Relaxed structures: Pm-3m TmTl(100) on Fd-3m CoAl2O4(100)

5 cells of TmTl(100) on 2 of CoAl2O4(100), with [02-1] along [001]; the film is strained by −2.7% and −2.7% in the plane and +5.9% along its normal. The learned potential PET-MAD placed the film on the substrate, for up to three pairs of terminations. DFT then relaxed up to 6 Å on each side of the interface, with the rest of the substrate held and the rest of the film rigid, and the same atoms of each slab alone.

The interface (36 Al, 18 Co, 72 O, 20 Tl and 20 Tm atoms), relaxed in r2SCAN+rVV10:
166
Lattice="5.7049 5.7049 0 -5.7049 5.7049 0 0 0 48" pbc="T T F"
O -4.49 5.287 6.989
O 1.215 5.287 6.989
O -1.497 3.502 7.479
O -1.497 9.207 7.479
Al -0.114 4.462 7.568
Al -0.114 10.167 7.568
Co -3.336 5.655 8.378
Co 2.369 5.655 8.378
Al -1.513 2.875 9.201
Al -1.513 8.58 9.201
O -0.05 1.711 9.288
O 0.076 4.184 9.342
O -0.05 7.416 9.288
O 0.076 9.889 9.342
O -2.946 7.283 9.41
O 2.759 7.283 9.41
Al 1.321 2.836 9.629
O -2.967 4.114 9.566
O 2.737 4.114 9.566
Al 1.321 8.541 9.629
Co -0.013 0.146 10.409
Co -0.013 5.851 10.409
O -1.621 2.843 11.271
O -1.621 8.548 11.271
O 1.577 2.819 11.416
Al -2.849 4.276 11.431
Al 2.855 4.276 11.431
Al -2.837 7.123 11.431
Al 2.868 7.123 11.431
O 1.577 8.524 11.416
O -4.123 5.716 11.539
O -1.588 5.707 11.53
O 1.582 5.716 11.539
O 4.117 5.707 11.53
Co -0.079 2.852 12.447
Co -0.079 8.557 12.447
O -2.852 4.442 13.328
O 2.852 4.442 13.328
O -2.852 6.968 13.328
O 2.852 6.968 13.328
Al -4.279 5.705 13.443
Al -1.426 5.705 13.443
Al 1.426 5.705 13.443
Al 4.279 5.705 13.443
O 0 1.263 13.559
O 0 4.442 13.559
O 0 6.968 13.559
O 0 10.147 13.559
Co -2.852 2.852 14.452
Co 2.852 2.852 14.452
O -4.442 5.705 15.345
O -1.263 5.705 15.345
O 1.263 5.705 15.345
O 4.442 5.705 15.345
Al 0 1.426 15.46
Al 0 4.279 15.46
Al 0 7.131 15.46
Al 0 9.984 15.46
O -1.263 2.852 15.576
O 1.263 2.852 15.576
O -1.263 8.557 15.576
O 1.263 8.557 15.576
Co -2.852 5.705 16.469
Co 2.852 5.705 16.469
O 0 1.59 17.362
O 0 4.115 17.362
O 0 7.295 17.362
O 0 9.82 17.362
Al -1.426 2.852 17.477
Al 1.426 2.852 17.477
Al -1.426 8.557 17.477
Al 1.426 8.557 17.477
O -2.852 4.115 17.593
O 2.852 4.115 17.593
O -2.852 7.295 17.593
O 2.852 7.295 17.593
Co 0 0 18.486
Co 0 5.705 18.486
O -1.59 2.852 19.379
O 1.59 2.852 19.379
O -1.59 8.557 19.379
O 1.59 8.557 19.379
Al -2.852 4.279 19.494
Al 2.852 4.279 19.494
Al -2.852 7.131 19.494
Al 2.852 7.131 19.494
O -4.115 5.705 19.61
O -1.59 5.705 19.61
O 1.59 5.705 19.61
O 4.115 5.705 19.61
Co 0.002 2.842 20.511
Co -0.002 8.56 20.507
O -2.854 4.429 21.406
O 2.855 4.429 21.396
O -2.855 6.956 21.41
O 2.854 6.984 21.4
Al -4.273 5.694 21.534
Al -1.424 5.684 21.535
Al 1.442 5.694 21.5
Al 4.262 5.715 21.527
O 0.031 4.428 21.643
O 0.009 6.946 21.608
O -0.019 10.159 21.636
O 0.015 1.256 21.655
Co 2.785 2.838 22.547
Co -2.852 2.86 22.564
O -1.249 5.684 23.44
O 1.315 5.707 23.401
O 4.388 5.723 23.434
Al 0.014 1.41 23.548
O -4.449 5.671 23.497
Al 0.033 7.097 23.48
Al -0.099 9.99 23.514
O -1.195 2.897 23.615
Al 0.115 4.278 23.556
O -1.263 8.483 23.594
O 1.201 8.6 23.6
O 1.277 2.788 23.759
Co -2.832 5.708 24.686
Co 2.779 6.139 24.674
O 0.024 7.163 25.436
Al -1.44 8.262 25.428
O -0.237 1.491 25.486
Al -1.351 2.996 25.45
O 0.076 4.195 25.518
O -0.341 9.811 25.492
Tm 1.528 8.772 25.754
Tm 1.5 2.485 26.196
Tm 4.583 5.664 26.666
Tm 0.841 5.731 26.798
Tm -2.392 4.985 27.504
Tl 2.047 8.08 28.82
Tl -4.796 5.961 28.938
Tl -1.241 7.322 28.903
Tl -0.155 3.407 28.954
Tl 2.975 4.503 28.956
Tm 0.841 5.87 30.846
Tm 4.258 6.94 30.803
Tm 2.095 2.328 30.945
Tm -2.484 4.64 30.935
Tm -0.183 9.388 30.862
Tl -0.224 3.547 32.863
Tl 3.199 4.688 32.863
Tl -4.788 5.829 32.863
Tl -1.365 6.97 32.863
Tl 2.058 8.111 32.863
Tm 2.058 2.406 34.825
Tm -2.506 4.688 34.825
Tm 0.917 5.829 34.825
Tm 4.34 6.97 34.825
Tm -0.224 9.252 34.825
Tl -0.22 3.55 36.87
Tl 3.203 4.691 36.87
Tl -4.784 5.832 36.87
Tl -1.361 6.973 36.87
Tl 2.062 8.114 36.87
Tm 2.059 2.405 38.846
Tm -2.505 4.687 38.846
Tm 0.918 5.828 38.846
Tm 4.341 6.969 38.846
Tm -0.223 9.251 38.846
Tl -0.225 3.548 40.714
Tl 3.198 4.689 40.714
Tl -4.789 5.83 40.714
Tl -1.366 6.971 40.714
Tl 2.057 8.111 40.714

The strained slab of Pm-3m TmTl(100) alone (20 Tl and 20 Tm atoms), relaxed in r2SCAN+rVV10:
40
Lattice="5.7049 5.7049 0 -5.7049 5.7049 0 0 0 28" pbc="T T F"
Tm 2.079 2.367 7.365
Tm -2.485 4.649 7.365
Tm 0.938 5.79 7.365
Tm 4.361 6.931 7.365
Tm -0.203 9.212 7.365
Tl -0.202 3.509 9.216
Tl 3.221 4.65 9.216
Tl -4.766 5.791 9.216
Tl -1.343 6.932 9.216
Tl 2.08 8.073 9.216
Tm 2.08 2.368 11.172
Tm -2.484 4.65 11.172
Tm 0.939 5.791 11.172
Tm 4.362 6.932 11.172
Tm -0.202 9.214 11.172
Tl -0.202 3.51 13.124
Tl 3.221 4.651 13.124
Tl -4.766 5.792 13.124
Tl -1.343 6.933 13.124
Tl 2.08 8.074 13.124
Tm 2.08 2.369 15.086
Tm -2.484 4.651 15.086
Tm 0.939 5.792 15.086
Tm 4.362 6.933 15.086
Tm -0.202 9.215 15.086
Tl -0.198 3.513 17.131
Tl 3.225 4.654 17.131
Tl -4.762 5.795 17.131
Tl -1.339 6.936 17.131
Tl 2.084 8.077 17.131
Tm 2.081 2.368 19.107
Tm -2.483 4.65 19.107
Tm 0.94 5.791 19.107
Tm 4.363 6.932 19.107
Tm -0.201 9.214 19.107
Tl -0.203 3.51 20.975
Tl 3.22 4.651 20.975
Tl -4.767 5.792 20.975
Tl -1.344 6.933 20.975
Tl 2.079 8.074 20.975
